Relaxed point defects in ErPt2Si2 (P4/nmm)

Each is one defect in a periodic cell, named by the atoms that it adds and removes. Nearby atoms may have rearranged, and its site needn't be the most stable one. Unless it was free, the lattice is the bulk crystal's, which may come from another functional.

One Pt vacancy (Er16Pt31Si32), relaxed in r2SCAN:
79
Lattice="-8.2723 -8.2723 0 0 8.2723 9.8861 -16.5445 16.5445 19.7721" pbc="T T T"
Er -7.232 -3.109 2.491
Er -3.106 1.034 2.493
Pt -5.17 -1.041 3.717
Pt -1.055 3.092 3.711
Si -9.306 -3.102 4.943
Si -5.17 1.034 4.947
Si -7.229 -1.024 4.979
Si -3.111 3.092 4.979
Pt -11.384 -3.081 6.175
Pt -7.198 1.034 6.263
Er -9.299 -1.028 7.395
Er -5.17 3.133 7.423
Si -11.388 1.034 8.536
Si -7.243 5.162 8.545
Si -3.097 5.162 8.545
Si -7.258 1.034 8.64
Pt -13.442 1.034 9.886
Pt -9.367 1.034 9.895
Pt -11.366 3.11 9.886
Pt -7.213 3.077 9.886
Pt -9.306 5.17 9.886
Pt -5.17 5.231 9.877
Pt -7.246 7.23 9.886
Pt -3.094 7.23 9.886
Si -13.442 3.089 11.236
Si -9.298 3.107 11.227
Si -9.314 7.233 11.227
Si -5.17 7.252 11.236
Er -11.344 9.306 12.349
Er -15.504 5.177 12.377
Er -11.38 5.177 12.377
Er -7.234 9.306 12.379
Pt -13.442 7.279 13.509
Pt -9.286 7.248 13.597
Pt -9.286 11.364 13.597
Pt -5.17 11.381 13.603
Si -17.579 5.17 14.829
Si -13.442 5.216 14.796
Si -15.5 7.247 14.794
Si -11.385 7.247 14.794
Si -13.442 9.306 14.825
Si -11.385 11.366 14.794
Si -9.26 9.306 14.862
Si -7.229 11.364 14.865
Pt -15.5 5.191 16.061
Pt -15.517 9.306 16.055
Pt -11.368 9.306 16.055
Pt -11.384 13.422 16.061
Er -21.715 7.207 17.309
Er -17.585 7.244 17.281
Er -13.442 7.242 17.279
Er -13.442 11.37 17.279
Er -9.299 11.368 17.281
Si -15.497 9.306 18.422
Si -15.515 13.45 18.431
Si -11.37 13.45 18.431
Si -19.627 9.306 18.526
Pt -17.518 9.306 19.781
Pt -19.671 11.35 19.772
Pt -15.519 11.383 19.772
Pt -17.579 13.442 19.772
Pt -13.442 13.382 19.763
Pt -15.486 15.535 19.772
Pt -11.399 15.535 19.772
Si -21.715 11.394 21.019
Si -13.442 15.491 21.019
Si -17.586 11.379 21.113
Si -17.571 15.506 21.113
Er -15.541 17.579 22.235
Er -19.653 13.436 22.263
Pt -21.715 11.334 23.395
Pt -17.599 15.521 23.483
Si -21.715 13.396 24.682
Si -17.625 17.579 24.748
Si -15.5 19.638 24.68
Si -19.655 15.521 24.751
Pt -15.5 21.694 25.947
Pt -19.687 17.579 26.035
Er -17.585 19.641 27.167
